Relaxed structures from a DFT study of the reaction O-SiH3* + H2O2 → O-SiH2(OH)* + H2O (oxidant's insertion; following O-H* + SiH3(NiPr2) → O-SiH3* + HNiPr2; the grafted Si is bonded to one O of the surface) on α-cristobalite SiO2(101) with 4.9 single silanols per nm²

They can include metastable forms and reference structures, such as a clean host or a free molecule. Learned potentials proposed many of the starting structures, and made any amorphous part.

A slab (H20O66Si33), relaxed in r2SCAN+rVV10 with the first 40 atoms held:
119
Lattice="12.8567 0 0 -2.0524 12.6918 0 0 0 25" pbc="T T F"
H 7.08 2.814 6
H 3.353 5.987 6
H -0.375 9.16 6
H 8.755 12.333 6
H 1.73 0.184 6.474
H 10.859 3.357 6.474
H 7.132 6.53 6.474
H 3.405 9.703 6.474
O 5.86 1.102 7.332
O 2.133 4.275 7.332
O 11.262 7.448 7.332
O 7.535 10.621 7.332
Si 6.589 2.542 7.355
Si 2.862 5.715 7.355
Si -0.866 8.888 7.355
Si 8.264 12.061 7.355
Si 2.254 0.295 7.843
O 9.267 0.518 7.774
Si 11.383 3.467 7.843
O 5.539 3.691 7.774
Si 7.656 6.64 7.843
O 1.812 6.864 7.774
Si 3.929 9.813 7.843
O 10.941 10.037 7.774
O 0 2.816 7.898
O 9.129 5.989 7.898
O 5.402 9.162 7.898
O 1.675 12.335 7.898
Si 5.232 0.017 8.345
O 2.383 1.84 8.29
Si 1.505 3.19 8.345
O 11.512 5.013 8.29
Si 10.634 6.363 8.345
O 7.785 8.186 8.29
Si 6.907 9.536 8.345
O 4.058 11.358 8.29
O 7.806 2.577 8.414
O 4.078 5.75 8.414
O 0.351 8.923 8.414
O 9.481 12.096 8.414
Si 1.642 8.065 8.846
Si 10.779 11.239 8.845
Si 9.107 1.719 8.855
O 10.408 2.675 8.863
Si 5.378 4.895 8.858
O 6.682 5.848 8.864
O 2.954 9.011 8.868
O -0.772 12.19 8.865
O 5.26 0.616 9.848
O 1.551 3.827 9.824
O 10.658 7.007 9.824
O 6.953 10.151 9.833
O 1.363 7.495 10.33
O 10.559 10.657 10.332
O 8.932 1.148 10.357
O 5.197 4.364 10.375
O 0.165 2.077 11.2
O 9.285 5.27 11.223
Si 4.656 0.335 11.319
Si 0.907 3.515 11.264
Si 10.037 6.702 11.276
O 5.525 8.47 11.26
Si 6.317 9.886 11.286
O 1.836 11.598 11.294
O -0.146 4.68 11.629
O 5.301 11.085 11.633
O 3.631 1.529 11.691
O 8.99 7.865 11.676
Si 1.925 7.609 11.837
Si -1.745 10.817 11.842
Si 9.444 1.321 11.886
Si 5.689 4.53 11.912
O 3.405 6.972 11.87
O -0.281 10.153 11.967
O 10.928 0.717 12.082
O 7.172 3.935 12.107
Si 12.477 1.061 12.347
O 9.536 2.878 12.306
Si 4.884 7.428 12.324
O 2.081 9.151 12.317
O -1.603 12.368 12.268
O 5.821 0.341 12.44
O 2.07 3.531 12.385
Si 8.723 4.269 12.376
O 5.765 6.081 12.387
O 11.218 6.722 12.377
O 7.492 9.887 12.398
Si 1.237 10.535 12.359
O 8.428 0.508 12.84
Si 3.397 2.701 12.785
O 4.67 3.692 12.844
Si -0.352 5.823 12.759
O 0.946 6.789 12.828
Si 8.821 9.042 12.772
O 10.086 10.038 12.815
Si 5.107 12.194 12.808
O -0.171 1.768 13.802
O 8.911 4.993 13.824
O 4.864 8.128 13.802
H 4.422 8.987 13.847
O 1.332 11.187 13.823
H 0.716 1.7 14.181
O 3.035 2.08 14.245
H 9.803 4.975 14.195
O -0.713 5.127 14.184
O 4.847 11.468 14.221
H -0.388 4.232 14.332
O 8.625 8.43 14.269
H 8.519 7.476 14.361
H 3.678 1.516 14.685
H 5.564 11.004 14.71
H 7.44 9.521 15.22
Si 1.761 11.125 15.403
H 5.599 8.398 15.525
H 2.721 10.026 15.645
O 6.655 9.969 15.592
H 2.364 12.434 15.757
H 0.54 10.921 16.214
O 6.008 8.868 16.275

A slab (H20O66Si33), relaxed in r2SCAN+rVV10 with the first 40 atoms held:
119
Lattice="12.8567 0 0 -2.0524 12.6918 0 0 0 25" pbc="T T F"
H 7.08 2.814 6
H 3.353 5.987 6
H -0.375 9.16 6
H 8.755 12.333 6
H 1.73 0.184 6.474
H 10.859 3.357 6.474
H 7.132 6.53 6.474
H 3.405 9.703 6.474
O 5.86 1.102 7.332
O 2.133 4.275 7.332
O 11.262 7.448 7.332
O 7.535 10.621 7.332
Si 6.589 2.542 7.355
Si 2.862 5.715 7.355
Si -0.866 8.888 7.355
Si 8.264 12.061 7.355
Si 2.254 0.295 7.843
O 9.267 0.518 7.774
Si 11.383 3.467 7.843
O 5.539 3.691 7.774
Si 7.656 6.64 7.843
O 1.812 6.864 7.774
Si 3.929 9.813 7.843
O 10.941 10.037 7.774
O 0 2.816 7.898
O 9.129 5.989 7.898
O 5.402 9.162 7.898
O 1.675 12.335 7.898
Si 5.232 0.017 8.345
O 2.383 1.84 8.29
Si 1.505 3.19 8.345
O 11.512 5.013 8.29
Si 10.634 6.363 8.345
O 7.785 8.186 8.29
Si 6.907 9.536 8.345
O 4.058 11.358 8.29
O 7.806 2.577 8.414
O 4.078 5.75 8.414
O 0.351 8.923 8.414
O 9.481 12.096 8.414
Si 9.108 1.72 8.849
Si 5.379 4.892 8.849
Si 10.777 11.237 8.85
O 10.408 2.677 8.862
O 6.678 5.851 8.864
Si 1.648 8.065 8.85
O 2.953 9.018 8.866
O -0.773 12.189 8.866
O 5.244 0.637 9.836
O 1.543 3.826 9.826
O 10.675 7.017 9.816
O 6.9 10.167 9.833
O 8.934 1.145 10.346
O 5.206 4.3 10.342
O 1.436 7.489 10.345
O 10.555 10.66 10.341
O 0.15 2.113 11.236
O 9.229 5.341 11.207
Si 4.627 0.393 11.305
Si 0.898 3.548 11.273
Si 10.014 6.755 11.258
O 5.489 8.54 11.329
Si 6.283 9.955 11.308
O 1.811 11.654 11.31
O -0.144 4.732 11.622
O 8.995 7.952 11.61
O 3.599 1.591 11.657
O 5.287 11.166 11.683
Si 9.457 1.369 11.863
Si 5.718 4.51 11.863
Si 1.943 7.652 11.872
Si 11.086 10.824 11.86
O 3.419 7.024 12.045
O -0.3 10.175 12.003
O 10.92 0.726 12.079
O 7.191 3.899 12.097
O 9.601 2.938 12.22
O 5.83 6.081 12.223
Si 8.734 4.293 12.345
O 2.073 9.207 12.301
O -1.619 12.381 12.272
O 5.803 0.445 12.409
Si 12.465 1.075 12.364
O 2.059 3.577 12.399
O 11.18 6.751 12.379
Si 4.946 7.421 12.363
O 7.481 9.962 12.391
Si 1.221 10.579 12.367
O 8.411 0.637 12.84
Si 3.397 2.751 12.772
O 4.678 3.735 12.828
Si -0.371 5.872 12.751
O 0.914 6.852 12.831
Si 8.775 9.072 12.762
O 10.068 10.044 12.845
Si 5.097 12.324 12.813
O -0.197 1.757 13.831
O 8.941 4.978 13.81
O 1.364 11.22 13.835
O 5.02 7.985 13.893
O 3.08 2.117 14.238
H 9.837 4.924 14.17
O -0.737 5.176 14.176
O 8.427 8.355 14.179
H 0.66 1.623 14.254
H 8.764 7.465 14.323
H 5.888 8.115 14.295
O 4.957 11.73 14.303
H -0.335 4.321 14.368
H 4.208 11.127 14.505
H 3.802 1.725 14.735
H 3.872 9.031 14.845
H -0.595 11.972 15.268
O 3.616 9.777 15.428
Si 0.754 11.357 15.352
H 0.655 10.037 16.007
H 5.275 10.507 15.97
H 1.654 12.256 16.111
O 4.749 9.774 16.335

A slab (H20O66Si33), relaxed in r2SCAN+rVV10 with the first 40 atoms held:
119
Lattice="12.8567 0 0 -2.0524 12.6918 0 0 0 25" pbc="T T F"
H 7.08 2.814 6
H 3.353 5.987 6
H -0.375 9.16 6
H 8.755 12.333 6
H 1.73 0.184 6.474
H 10.859 3.357 6.474
H 7.132 6.53 6.474
H 3.405 9.703 6.474
O 5.86 1.102 7.332
O 2.133 4.275 7.332
O 11.262 7.448 7.332
O 7.535 10.621 7.332
Si 6.589 2.542 7.355
Si 2.862 5.715 7.355
Si -0.866 8.888 7.355
Si 8.264 12.061 7.355
Si 2.254 0.295 7.843
O 9.267 0.518 7.774
Si 11.383 3.467 7.843
O 5.539 3.691 7.774
Si 7.656 6.64 7.843
O 1.812 6.864 7.774
Si 3.929 9.813 7.843
O 10.941 10.037 7.774
O 0 2.816 7.898
O 9.129 5.989 7.898
O 5.402 9.162 7.898
O 1.675 12.335 7.898
Si 5.232 0.017 8.345
O 2.383 1.84 8.29
Si 1.505 3.19 8.345
O 11.512 5.013 8.29
Si 10.634 6.363 8.345
O 7.785 8.186 8.29
Si 6.907 9.536 8.345
O 4.058 11.358 8.29
O 7.806 2.577 8.414
O 4.078 5.75 8.414
O 0.351 8.923 8.414
O 9.481 12.096 8.414
Si 10.775 11.238 8.848
Si 9.108 1.719 8.853
O 10.408 2.677 8.863
Si 5.379 4.894 8.854
O 6.681 5.848 8.863
Si 1.65 8.065 8.853
O 2.953 9.021 8.864
O -0.773 12.187 8.866
O 5.23 0.627 9.843
O 1.527 3.827 9.824
O 10.667 7.008 9.821
O 6.944 10.183 9.819
O 10.521 10.663 10.335
O 8.938 1.147 10.356
O 5.2 4.335 10.36
O 1.46 7.494 10.353
O 9.232 5.317 11.22
O 5.473 8.512 11.204
Si 4.6 0.408 11.315
O 0.127 2.122 11.25
Si 0.875 3.559 11.27
Si 10.001 6.742 11.258
Si 6.27 9.921 11.253
O 1.743 11.694 11.33
O -0.166 4.749 11.609
O 8.965 7.93 11.599
O 5.256 11.127 11.597
O 3.616 1.637 11.668
Si 9.427 1.352 11.888
Si 5.685 4.553 11.891
Si 1.932 7.69 11.891
Si 11.042 10.821 11.856
O -0.349 10.164 11.983
O 10.9 0.744 12.136
O 7.156 3.938 12.135
O 3.414 7.095 12.123
O 9.53 2.915 12.276
O 5.803 6.12 12.273
O 2.03 9.249 12.299
O -1.654 12.375 12.276
O 5.79 0.405 12.412
Si 12.455 1.084 12.387
O 2.037 3.607 12.389
Si 8.706 4.297 12.371
O 11.16 6.76 12.386
Si 4.955 7.489 12.357
O 7.422 9.921 12.387
Si 1.155 10.606 12.376
Si -0.383 5.886 12.744
Si 8.736 9.05 12.747
Si 5.067 12.25 12.748
O 8.378 0.564 12.833
Si 3.369 2.782 12.795
O 0.895 6.873 12.828
O 10.01 10.041 12.829
O 4.64 3.785 12.852
O 8.935 4.999 13.827
O 5.165 8.222 13.804
O -0.164 1.756 13.851
O 1.236 11.243 13.851
H 0.737 1.708 14.202
O 3.022 2.155 14.242
H 9.841 4.958 14.164
O -0.744 5.182 14.169
H 6.064 8.181 14.16
O 8.383 8.324 14.161
H 4.912 10.526 14.165
O 4.878 11.492 14.187
H 8.723 7.433 14.296
H -0.331 4.334 14.363
H 3.752 1.755 14.754
H -0.795 10.426 15.121
Si 0.485 11.157 15.312
O 5.294 1.209 15.442
H 3.714 12.085 15.367
H 0.19 12.517 15.809
O 3.073 12.552 15.951
H 5.676 1.651 16.212
H 1.327 10.411 16.272

A slab (H20O66Si33), relaxed in r2SCAN+rVV10 with the first 40 atoms held:
119
Lattice="12.8567 0 0 -2.0524 12.6918 0 0 0 25" pbc="T T F"
H 7.08 2.814 6
H 3.353 5.987 6
H -0.375 9.16 6
H 8.755 12.333 6
H 1.73 0.184 6.474
H 10.859 3.357 6.474
H 7.132 6.53 6.474
H 3.405 9.703 6.474
O 5.86 1.102 7.332
O 2.133 4.275 7.332
O 11.262 7.448 7.332
O 7.535 10.621 7.332
Si 6.589 2.542 7.355
Si 2.862 5.715 7.355
Si -0.866 8.888 7.355
Si 8.264 12.061 7.355
Si 2.254 0.294 7.843
O 9.266 0.518 7.774
Si 11.383 3.467 7.843
O 5.539 3.691 7.774
Si 7.656 6.64 7.843
O 1.812 6.864 7.774
Si 3.929 9.813 7.843
O 10.942 10.037 7.774
O 0 2.816 7.898
O 9.129 5.989 7.898
O 5.402 9.162 7.898
O 1.675 12.335 7.898
Si 5.232 0.017 8.345
O 2.383 1.84 8.29
Si 1.505 3.19 8.345
O 11.512 5.013 8.29
Si 10.634 6.363 8.345
O 7.785 8.186 8.29
Si 6.907 9.536 8.345
O 4.058 11.358 8.29
O 7.806 2.577 8.414
O 4.078 5.75 8.414
O 0.351 8.923 8.414
O 9.48 12.096 8.414
Si 9.099 1.717 8.847
Si 5.383 4.896 8.847
O 10.409 2.667 8.866
O 6.681 5.853 8.863
Si 1.65 8.066 8.854
O 2.952 9.021 8.864
Si 10.775 11.238 8.854
O -0.773 12.189 8.865
O 5.274 0.627 9.839
O 10.673 7.019 9.814
O 6.945 10.192 9.815
O 1.517 3.771 9.861
O 8.832 1.137 10.325
O 5.222 4.328 10.35
O 10.547 10.671 10.348
O 1.473 7.492 10.355
O 9.308 5.282 11.214
O 5.495 8.511 11.197
Si 4.637 0.391 11.298
Si 0.9 3.535 11.337
Si 10.032 6.729 11.259
Si 6.284 9.924 11.255
O 1.752 11.696 11.288
O 0.134 2.117 11.382
O 3.659 1.635 11.629
O 8.969 7.89 11.614
O 5.259 11.114 11.614
O -0.092 4.756 11.696
Si 9.403 1.296 11.829
O 10.858 0.613 11.893
Si 5.755 4.559 11.861
Si 1.97 7.695 11.884
Si 11.054 10.828 11.877
O -0.324 10.192 12.01
O 7.217 3.932 12.101
O 3.448 7.089 12.109
O 9.575 2.852 12.227
O 5.856 6.123 12.243
Si 4.991 7.481 12.347
O 2.071 9.261 12.277
O -1.685 12.371 12.334
O 5.785 0.388 12.438
Si 12.332 1.034 12.406
Si 8.779 4.247 12.351
O 11.204 6.775 12.367
O 7.447 9.912 12.377
Si 1.192 10.612 12.354
O 2.085 3.552 12.457
Si 8.75 9.03 12.746
O 8.377 0.55 12.83
Si 3.464 2.775 12.752
O 4.708 3.793 12.825
Si -0.344 5.926 12.793
O 10.04 9.999 12.831
Si 5.071 12.224 12.782
O 0.943 6.908 12.853
O 9.013 4.922 13.816
O 5.199 8.184 13.805
O 1.312 11.268 13.819
O 12.168 1.617 13.89
H 6.105 8.164 14.147
O 3.301 2.082 14.233
H 9.916 4.869 14.161
O -0.734 5.32 14.242
O 8.379 8.323 14.167
O 4.859 11.509 14.22
H 8.76 7.455 14.336
H 4.942 10.549 14.253
H 4.004 1.491 14.525
H 0.016 1.944 14.477
H -0.086 4.784 14.733
H 2.025 2.349 15.24
Si 1.717 11.167 15.397
H 2.674 10.065 15.637
O 1.165 2.542 15.694
O 1.203 3.99 15.689
H 2.323 12.463 15.797
H 0.491 10.952 16.2
H 1.218 4.172 16.638

A slab (H18O64Si33), relaxed in r2SCAN+rVV10 with the first 40 atoms held:
115
Lattice="12.8567 0 0 -2.0524 12.6918 0 0 0 25" pbc="T T F"
H 7.08 2.814 6
H 3.353 5.987 6
H -0.375 9.16 6
H 8.755 12.333 6
H 1.73 0.184 6.474
H 10.859 3.357 6.474
H 7.132 6.53 6.474
H 3.405 9.703 6.474
O 5.86 1.102 7.332
O 2.133 4.275 7.332
O 11.262 7.448 7.332
O 7.535 10.621 7.332
Si 6.589 2.542 7.355
Si 2.862 5.715 7.355
Si -0.866 8.888 7.355
Si 8.264 12.061 7.355
Si 2.254 0.294 7.843
O 9.266 0.518 7.774
Si 11.383 3.467 7.843
O 5.539 3.691 7.774
Si 7.656 6.64 7.843
O 1.812 6.864 7.774
Si 3.929 9.813 7.843
O 10.942 10.037 7.774
O 0 2.816 7.898
O 9.129 5.989 7.898
O 5.402 9.162 7.898
O 1.675 12.335 7.898
Si 5.232 0.017 8.345
O 2.383 1.84 8.29
Si 1.505 3.19 8.345
O 11.512 5.013 8.29
Si 10.634 6.363 8.345
O 7.785 8.186 8.29
Si 6.907 9.536 8.345
O 4.058 11.358 8.29
O 7.806 2.577 8.414
O 4.078 5.75 8.414
O 0.351 8.923 8.414
O 9.48 12.096 8.414
Si 10.775 11.237 8.85
Si 9.107 1.719 8.853
O 10.408 2.676 8.863
Si 5.379 4.894 8.852
O 6.681 5.848 8.863
Si 1.65 8.065 8.854
O 2.953 9.021 8.864
O -0.774 12.188 8.866
O 5.243 0.63 9.842
O 1.531 3.823 9.828
O 10.667 7.009 9.82
O 6.934 10.181 9.821
O 10.531 10.661 10.337
O 8.927 1.15 10.353
O 5.195 4.329 10.355
O 1.459 7.496 10.355
O 0.109 2.126 11.242
O 9.224 5.324 11.216
O 5.472 8.516 11.223
Si 4.603 0.396 11.305
Si 0.869 3.556 11.27
Si 9.998 6.747 11.258
Si 6.264 9.93 11.261
O 1.742 11.683 11.298
O -0.162 4.752 11.611
O 8.968 7.94 11.597
O 5.252 11.137 11.604
O 3.605 1.619 11.652
Si 9.409 1.355 11.887
Si 5.684 4.546 11.885
Si 1.933 7.685 11.893
Si 11.044 10.83 11.861
O -0.344 10.182 12.004
O 10.88 0.738 12.126
O 7.154 3.931 12.126
O 3.412 7.088 12.124
O 9.531 2.921 12.268
O 5.799 6.111 12.266
O 2.032 9.245 12.306
O -1.666 12.387 12.269
O 5.767 0.401 12.427
Si 12.431 1.088 12.376
O 2.028 3.586 12.398
Si 8.702 4.3 12.366
O 11.158 6.761 12.385
Si 4.954 7.483 12.367
O 7.426 9.932 12.386
Si 1.169 10.607 12.365
Si -0.386 5.888 12.747
Si 8.737 9.059 12.748
O 8.353 0.584 12.83
Si 3.369 2.766 12.772
O 4.636 3.767 12.839
O 0.893 6.874 12.832
O 10.015 10.047 12.835
Si 5.055 12.246 12.774
O -0.198 1.768 13.84
O 8.924 5.006 13.82
O 5.158 8.188 13.824
O 1.262 11.267 13.828
H 0.698 1.709 14.197
O 3.028 2.118 14.225
H 9.824 4.953 14.172
O -0.746 5.181 14.17
H 6.058 8.163 14.178
O 8.386 8.329 14.16
H 4.922 10.567 14.247
O 4.856 11.528 14.211
H 8.719 7.433 14.289
H -0.352 4.321 14.351
H 3.684 1.559 14.652
Si 1.703 11.243 15.401
H 2.68 10.165 15.665
H 2.3 12.564 15.728
H 0.494 11.047 16.232

A slab (H18O65Si33), relaxed in r2SCAN+rVV10 with the first 40 atoms held:
116
Lattice="12.8567 0 0 -2.0524 12.6918 0 0 0 25" pbc="T T F"
H 7.08 2.814 6
H 3.353 5.987 6
H -0.375 9.16 6
H 8.755 12.333 6
H 1.73 0.184 6.474
H 10.859 3.357 6.474
H 7.132 6.53 6.474
H 3.405 9.703 6.474
O 5.86 1.102 7.332
O 2.133 4.275 7.332
O 11.262 7.448 7.332
O 7.535 10.621 7.332
Si 6.589 2.542 7.355
Si 2.862 5.715 7.355
Si -0.866 8.888 7.355
Si 8.264 12.061 7.355
Si 2.254 0.295 7.843
O 9.267 0.518 7.774
Si 11.383 3.467 7.843
O 5.539 3.691 7.774
Si 7.656 6.64 7.843
O 1.812 6.864 7.774
Si 3.929 9.813 7.843
O 10.941 10.037 7.774
O 0 2.816 7.898
O 9.129 5.989 7.898
O 5.402 9.162 7.898
O 1.675 12.335 7.898
Si 5.232 0.017 8.345
O 2.383 1.84 8.29
Si 1.505 3.19 8.345
O 11.512 5.013 8.29
Si 10.634 6.363 8.345
O 7.785 8.186 8.29
Si 6.907 9.536 8.345
O 4.058 11.358 8.29
O 7.806 2.577 8.414
O 4.078 5.75 8.414
O 0.351 8.923 8.414
O 9.481 12.096 8.414
Si 10.773 11.237 8.848
Si 9.109 1.72 8.851
O 10.409 2.677 8.863
Si 5.379 4.893 8.854
O 6.681 5.849 8.863
Si 1.65 8.064 8.855
O 2.951 9.022 8.864
O -0.772 12.184 8.867
O 5.229 0.621 9.844
O 1.541 3.827 9.824
O 10.676 7.011 9.818
O 6.927 10.184 9.823
O 10.503 10.663 10.331
O 8.942 1.151 10.355
O 5.201 4.327 10.356
O 1.466 7.489 10.354
O 0.168 2.102 11.239
O 9.241 5.312 11.203
O 5.486 8.508 11.227
Si 4.615 0.408 11.32
Si 0.897 3.549 11.273
Si 10.013 6.735 11.256
Si 6.282 9.918 11.271
O 1.781 11.684 11.376
O -0.159 4.723 11.614
O 8.977 7.921 11.6
O 3.617 1.624 11.673
O 5.268 11.116 11.652
Si 11.053 10.81 11.843
Si 9.453 1.359 11.88
Si 5.698 4.539 11.885
Si 1.943 7.668 11.893
O -0.335 10.15 11.915
O 10.924 0.746 12.113
O 7.171 3.923 12.115
O 3.426 7.079 12.119
O 9.555 2.921 12.273
O 5.819 6.105 12.264
O 2.036 9.227 12.312
O -1.639 12.359 12.273
O 5.822 0.45 12.4
Si 12.48 1.073 12.375
O 2.055 3.603 12.398
Si 8.717 4.296 12.358
O 11.173 6.745 12.381
Si 4.967 7.472 12.368
O 7.452 9.922 12.386
Si 1.151 10.574 12.374
Si -0.375 5.864 12.746
O 8.413 0.571 12.834
Si 3.384 2.771 12.802
O 4.658 3.767 12.848
O 0.908 6.846 12.827
Si 8.758 9.041 12.751
O 10.043 10.021 12.833
Si 5.087 12.278 12.761
O -0.15 1.752 13.838
O 8.936 5.013 13.808
O 5.172 8.177 13.826
O 1.117 11.156 13.868
H 0.751 1.717 14.189
O 3.044 2.132 14.247
H 9.835 4.959 14.162
O -0.739 5.163 14.171
H 6.072 8.139 14.181
O 8.405 8.313 14.164
O 4.823 11.629 14.237
H -0.353 4.299 14.349
H 8.716 7.408 14.28
H 4.938 10.677 14.335
H 3.697 1.553 14.687
H 3.414 12.603 15.142
O 4.564 0.141 15.422
Si 1.482 11.552 15.399
H 2.099 10.382 16.058
H 0.253 12.015 16.068

A slab (H18O65Si33), relaxed in r2SCAN+rVV10 with the first 40 atoms held:
116
Lattice="12.8567 0 0 -2.0524 12.6918 0 0 0 25" pbc="T T F"
H 7.08 2.814 6
H 3.353 5.987 6
H -0.375 9.16 6
H 8.755 12.333 6
H 1.73 0.184 6.474
H 10.859 3.357 6.474
H 7.132 6.53 6.474
H 3.405 9.703 6.474
O 5.86 1.102 7.332
O 2.133 4.275 7.332
O 11.262 7.448 7.332
O 7.535 10.621 7.332
Si 6.589 2.542 7.355
Si 2.862 5.715 7.355
Si -0.866 8.888 7.355
Si 8.264 12.061 7.355
Si 2.254 0.295 7.843
O 9.267 0.518 7.774
Si 11.383 3.467 7.843
O 5.539 3.691 7.774
Si 7.656 6.64 7.843
O 1.812 6.864 7.774
Si 3.929 9.813 7.843
O 10.941 10.037 7.774
O 0 2.816 7.898
O 9.129 5.989 7.898
O 5.402 9.162 7.898
O 1.675 12.335 7.898
Si 5.232 0.017 8.345
O 2.383 1.84 8.29
Si 1.505 3.19 8.345
O 11.512 5.013 8.29
Si 10.634 6.363 8.345
O 7.785 8.186 8.29
Si 6.907 9.536 8.345
O 4.058 11.358 8.29
O 7.806 2.577 8.414
O 4.078 5.75 8.414
O 0.351 8.923 8.414
O 9.481 12.096 8.414
Si 9.11 1.722 8.848
Si 1.647 8.063 8.846
O 10.409 2.68 8.861
Si 5.379 4.893 8.852
O 6.679 5.851 8.863
O 2.951 9.018 8.868
Si 10.776 11.237 8.851
O -0.772 12.187 8.865
O 1.545 3.837 9.82
O 10.683 7.02 9.814
O 6.893 10.167 9.834
O 5.25 0.607 9.851
O 8.949 1.151 10.345
O 1.43 7.459 10.329
O 10.541 10.67 10.344
O 5.201 4.317 10.351
O 0.172 2.105 11.223
O 9.203 5.358 11.188
Si 10.005 6.762 11.248
Si 4.636 0.395 11.329
Si 0.895 3.552 11.262
O 5.459 8.555 11.324
Si 6.27 9.963 11.309
O 1.768 11.685 11.369
O 3.63 1.621 11.648
O -0.166 4.72 11.607
O 8.994 7.966 11.588
O 5.29 11.182 11.695
Si 9.457 1.397 11.864
Si 5.704 4.534 11.876
Si 1.924 7.628 11.856
Si 11.065 10.83 11.867
O -0.324 10.172 11.994
O 10.921 0.763 12.104
O 7.175 3.92 12.11
O 3.402 7.013 12.054
O 9.595 2.97 12.21
O 5.818 6.106 12.24
Si 8.72 4.317 12.338
O 2.05 9.189 12.257
O -1.635 12.382 12.286
Si 12.473 1.091 12.368
O 2.059 3.606 12.384
O 11.164 6.741 12.377
Si 4.923 7.44 12.365
O 7.465 9.947 12.395
Si 1.194 10.559 12.371
O 5.791 0.418 12.455
Si -0.391 5.855 12.742
O 8.396 0.681 12.827
Si 3.389 2.77 12.764
O 4.659 3.766 12.843
O 0.895 6.836 12.821
Si 8.764 9.064 12.759
O 10.048 10.048 12.85
Si 5.114 12.327 12.848
O -0.16 1.798 13.821
O 8.936 5.02 13.795
O 4.981 8.032 13.891
O 1.33 11.076 13.903
H 0.737 1.745 14.179
O 3.028 2.111 14.21
H 9.832 4.961 14.156
O -0.746 5.145 14.163
O 8.428 8.316 14.161
H -0.408 4.253 14.306
H 8.707 7.398 14.252
H 5.858 8.222 14.251
O 5.083 11.757 14.34
H 3.634 1.462 14.576
H 4.438 11.093 14.652
H 3.729 9.094 14.751
O 3.362 9.869 15.215
Si 1.765 10.225 15.245
H 0.96 8.985 15.318
H 1.56 11.124 16.392

A slab (H18O65Si33), relaxed in r2SCAN+rVV10 with the first 40 atoms held:
116
Lattice="12.8567 0 0 -2.0524 12.6918 0 0 0 25" pbc="T T F"
H 7.08 2.814 6
H 3.353 5.987 6
H -0.375 9.16 6
H 8.755 12.333 6
H 1.73 0.184 6.474
H 10.859 3.357 6.474
H 7.132 6.53 6.474
H 3.405 9.703 6.474
O 5.86 1.102 7.332
O 2.133 4.275 7.332
O 11.262 7.448 7.332
O 7.535 10.621 7.332
Si 6.589 2.542 7.355
Si 2.862 5.715 7.355
Si -0.866 8.888 7.355
Si 8.264 12.061 7.355
Si 2.254 0.295 7.843
O 9.267 0.518 7.774
Si 11.383 3.467 7.843
O 5.539 3.691 7.774
Si 7.656 6.64 7.843
O 1.812 6.864 7.774
Si 3.929 9.813 7.843
O 10.941 10.037 7.774
O 0 2.816 7.898
O 9.129 5.989 7.898
O 5.402 9.162 7.898
O 1.675 12.335 7.898
Si 5.232 0.017 8.345
O 2.383 1.84 8.29
Si 1.505 3.19 8.345
O 11.512 5.013 8.29
Si 10.634 6.363 8.345
O 7.785 8.186 8.29
Si 6.907 9.536 8.345
O 4.058 11.358 8.29
O 7.806 2.577 8.414
O 4.078 5.75 8.414
O 0.351 8.923 8.414
O 9.481 12.096 8.414
Si 9.11 1.723 8.842
Si 1.646 8.062 8.847
Si 10.778 11.238 8.847
O 10.408 2.68 8.862
Si 5.377 4.892 8.853
O 6.679 5.848 8.862
O 2.949 9.019 8.866
O -0.772 12.189 8.864
O 1.554 3.852 9.812
O 10.653 7.019 9.818
O 6.905 10.152 9.841
O 5.26 0.611 9.853
O 8.959 1.133 10.336
O 5.195 4.306 10.347
O 1.421 7.448 10.321
O 10.556 10.669 10.339
O 0.185 2.133 11.211
Si 4.644 0.389 11.326
Si 0.913 3.577 11.26
O 9.213 5.39 11.261
Si 10.018 6.792 11.282
Si 6.3 9.927 11.32
O 5.479 8.537 11.352
O 1.802 11.672 11.365
O -0.143 4.74 11.618
O 9.023 8.006 11.648
O 3.643 1.606 11.672
O 5.315 11.164 11.687
Si 9.509 1.401 11.834
Si 1.96 7.61 11.836
Si -1.745 10.851 11.846
Si 5.725 4.519 11.865
O 3.432 6.978 11.985
O -0.289 10.167 11.97
O 10.964 0.755 12.082
O 7.19 3.871 12.059
O 9.627 2.969 12.166
O 5.852 6.083 12.232
O 2.094 9.176 12.22
O -1.562 12.411 12.232
Si 12.516 1.098 12.346
O 2.084 3.613 12.375
Si 8.719 4.297 12.353
O 11.209 6.774 12.374
Si 4.94 7.408 12.395
O 7.487 9.96 12.413
Si 1.23 10.532 12.358
O 5.817 0.406 12.451
O 8.457 0.667 12.818
Si 3.405 2.775 12.77
O 4.689 3.747 12.845
Si -0.36 5.88 12.753
O 0.939 6.843 12.828
Si 8.821 9.126 12.808
Si 5.155 12.346 12.773
O 10.086 10.129 12.856
O -0.133 1.777 13.814
O 8.842 4.884 13.856
O 5.094 7.91 13.917
O 1.357 11.049 13.891
H 0.766 1.744 14.169
O 3.026 2.133 14.22
H 9.724 5.084 14.192
O -0.712 5.181 14.177
H -0.39 4.285 14.324
H 4.421 8.48 14.334
O 8.683 8.489 14.284
O 5.049 11.75 14.302
H 7.913 7.942 14.465
H 3.644 1.517 14.622
H 5.87 11.801 14.801
H 4.052 10.499 14.876
O 3.419 9.779 15.089
Si 1.866 10.278 15.253
H 1.065 9.065 15.5
H 1.742 11.279 16.334
